Relaxed crystal structures

TaBO4 (I-4), relaxed in r2SCAN:
{"group": "I-4", "cell": {"a": 5.339, "c": 7.591}, "sites": [["Ta", "2a", 0, 0, 0], ["B", "2c", 0, 0.5, 0.25], ["O", "8g", 0.0297, 0.2789, 0.1392]]}

SbBO4 (I-4), relaxed in r2SCAN:
{"group": "I-4", "cell": {"a": 4.749, "c": 7.003}, "sites": [["Sb", "2a", 0, 0, 0], ["B", "2c", 0, 0.5, 0.25], ["O", "8g", 0.165, 0.2979, 0.1371]]}

ZrGeO4 (I41/amd), relaxed in r2SCAN:
{"group": "I4_1/amd", "origin": 2, "cell": {"a": 6.712, "c": 6.275}, "sites": [["Zr", "4a", 0, 0.75, 0.125], ["Ge", "4b", 0, 0.25, 0.375], ["O", "16h", 0, 0.0626, 0.1827]]}
